Relaxed structures: Pnma GdGaO3(001) on Fd-3m Si(110)

1 cell of GdGaO3(001) on 2 of Si(110), with [100] along [001]; the film is strained by +1.4% and −1.8% in the plane and +0.3% along its normal. The learned potential PET-MAD placed the film on the substrate, for up to three pairs of terminations. DFT then relaxed up to 6 Å on each side of the interface, with the rest of the substrate held and the rest of the film rigid, and the same atoms of each slab alone.

The interface (14 Ga, 14 Gd, 4 H, 42 O and 48 Si atoms), relaxed in r2SCAN+rVV10:
122
Lattice="0 5.431 0 -7.6806 0 0 0 0 56" pbc="T T F"
H -7.673 2.223 7.193
H -3.832 2.223 7.193
H -5.749 4.58 7.193
H -1.909 4.58 7.193
Si -5.753 0.02 8.409
Si -1.913 0.02 8.409
Si -7.672 1.355 8.41
Si -3.832 1.355 8.41
Si -7.675 2.723 10.309
Si -3.835 2.723 10.309
Si -5.754 4.077 10.308
Si -1.914 4.077 10.308
Si -5.758 0.004 12.223
Si -1.918 0.004 12.223
Si -7.677 1.359 12.222
Si -3.836 1.359 12.222
Si -3.84 2.716 14.136
Si 0 2.716 14.136
Si -5.76 4.073 14.136
Si -1.92 4.073 14.136
Si -5.76 0 16.056
Si -1.92 0 16.056
Si -3.84 1.358 16.056
Si 0 1.358 16.056
Si -3.84 2.716 17.977
Si 0 2.716 17.977
Si -5.76 4.073 17.977
Si -1.92 4.073 17.977
Si -5.76 0 19.897
Si -1.92 0 19.897
Si -3.84 1.358 19.897
Si 0 1.358 19.897
Si -3.84 2.716 21.817
Si 0 2.716 21.817
Si -5.76 4.073 21.817
Si -1.92 4.073 21.817
Si -5.76 0 23.737
Si -1.92 0 23.737
Si -3.84 1.358 23.737
Si 0 1.358 23.737
Si -5.759 4.075 25.648
Si -7.673 2.712 25.671
Si -3.844 2.712 25.671
Si -1.918 4.067 25.656
Si -1.919 0.007 27.56
Si -7.669 1.34 27.598
Si -3.849 1.34 27.598
Si -5.759 5.389 27.582
Si -3.786 2.781 29.46
Si -0.054 2.781 29.46
Si -5.761 4.151 29.585
Si -1.92 4.218 29.552
O -3.655 1.901 30.986
O -0.185 1.901 30.987
Gd -5.759 0.837 31.787
Gd -1.921 0.544 32.04
O -5.759 3.092 32.205
Ga -3.838 3.357 32.295
Ga -0.001 3.356 32.296
O -1.919 3.575 32.629
O -7.401 5.162 32.95
O -4.118 5.161 32.95
O -7.525 2.381 33.916
O -3.993 2.377 33.914
O -1.918 0.735 34.304
Gd -5.757 3.627 34.675
Ga -3.836 0.648 34.77
Ga -0.002 0.648 34.762
Gd -1.921 3.011 34.92
O -5.762 0.467 35.19
O -3.481 4.463 35.824
O -0.357 4.464 35.83
O -3.45 1.701 36.417
O -0.385 1.703 36.415
O -5.75 3.154 36.878
Gd -1.915 0.289 37.327
Ga -3.844 3.332 37.416
Ga -0.005 3.331 37.416
Gd -5.774 0.944 37.506
O -1.939 3.508 37.953
O -7.284 4.941 38.481
O -4.282 4.983 38.468
O -7.284 2.225 39.001
O -4.28 2.269 39.015
O -1.938 0.789 39.528
Gd -5.773 3.66 39.977
Ga -3.845 0.618 40.067
Ga -0.005 0.616 40.066
Gd -1.915 3.004 40.154
O -5.75 0.44 40.604
O -3.408 4.396 41.117
O -0.405 4.439 41.132
O -0.406 1.724 41.65
O -3.407 1.681 41.664
O -5.75 3.154 42.177
Gd -1.915 0.289 42.627
Ga -3.844 3.332 42.715
Ga -0.005 3.331 42.716
Gd -5.774 0.944 42.805
O -1.939 3.508 43.253
O -7.284 4.941 43.78
O -4.282 4.983 43.768
O -7.242 2.22 44.288
O -4.296 2.241 44.299
O -1.933 0.823 44.798
Gd -5.773 3.655 45.26
Ga -3.848 0.641 45.356
Ga -0.024 0.636 45.362
Gd -1.94 2.994 45.473
O -5.778 0.408 45.912
O -3.498 4.397 46.259
O -0.388 4.402 46.269
O -3.457 1.743 46.969
O -0.417 1.746 46.964
O -5.777 3.042 47.724
Ga -3.815 3.483 47.914
Ga -0.054 3.483 47.914
Gd -1.931 0.305 48.043
Gd -5.771 0.742 48.06
O -1.936 3.444 48.407
O -7.523 5.135 48.834
O -4.022 5.133 48.836

The strained slab of Pnma GdGaO3(001) alone (14 Ga, 14 Gd and 42 O atoms), relaxed in r2SCAN+rVV10:
70
Lattice="0 5.431 0 -7.6806 0 0 0 0 30.72" pbc="T T F"
O -3.679 1.532 6.533
O -0.16 1.531 6.535
O -5.76 3.218 7.018
Gd -1.921 0.468 7.338
Gd -5.759 0.889 7.363
Ga -7.645 3.157 7.478
Ga -3.875 3.158 7.477
O -1.919 3.567 7.674
O -7.318 4.883 8.435
O -4.2 4.884 8.434
O -7.339 2.224 9.12
O -4.178 2.223 9.12
O -1.918 0.767 9.53
Gd -5.758 3.633 9.944
Ga -7.677 0.575 10.059
Ga -3.842 0.575 10.066
Gd -1.921 3.005 10.127
O -5.761 0.42 10.561
O -3.427 4.412 11.117
O -0.411 4.411 11.122
O -3.418 1.689 11.656
O -0.415 1.691 11.656
O -5.75 3.128 12.165
Gd -1.915 0.263 12.614
Ga -3.845 3.306 12.703
Ga -0.005 3.306 12.704
Gd -5.775 0.918 12.793
O -1.939 3.482 13.241
O -7.285 4.915 13.768
O -4.283 4.957 13.756
O -7.284 2.199 14.288
O -4.281 2.243 14.302
O -1.939 0.764 14.816
Gd -5.773 3.634 15.264
Ga -3.846 0.592 15.354
Ga -0.005 0.59 15.353
Gd -1.915 2.979 15.441
O -5.75 0.415 15.892
O -3.409 4.37 16.404
O -0.405 4.413 16.419
O -0.407 1.698 16.937
O -3.407 1.655 16.952
O -5.75 3.128 17.464
Gd -1.915 0.263 17.914
Ga -3.845 3.306 18.002
Ga -0.005 3.306 18.003
Gd -5.775 0.918 18.092
O -1.939 3.482 18.54
O -7.285 4.915 19.068
O -4.283 4.957 19.055
O -7.242 2.195 19.575
O -4.296 2.216 19.586
O -1.933 0.797 20.085
Gd -5.774 3.629 20.547
Ga -3.848 0.615 20.643
Ga -0.024 0.611 20.65
Gd -1.941 2.968 20.76
O -5.779 0.382 21.199
O -3.498 4.371 21.546
O -0.389 4.376 21.556
O -3.458 1.717 22.256
O -0.418 1.721 22.251
O -5.777 3.016 23.011
Ga -3.815 3.457 23.201
Ga -0.054 3.457 23.201
Gd -1.932 0.28 23.33
Gd -5.771 0.717 23.347
O -1.936 3.418 23.694
O -7.524 5.109 24.121
O -4.022 5.107 24.123
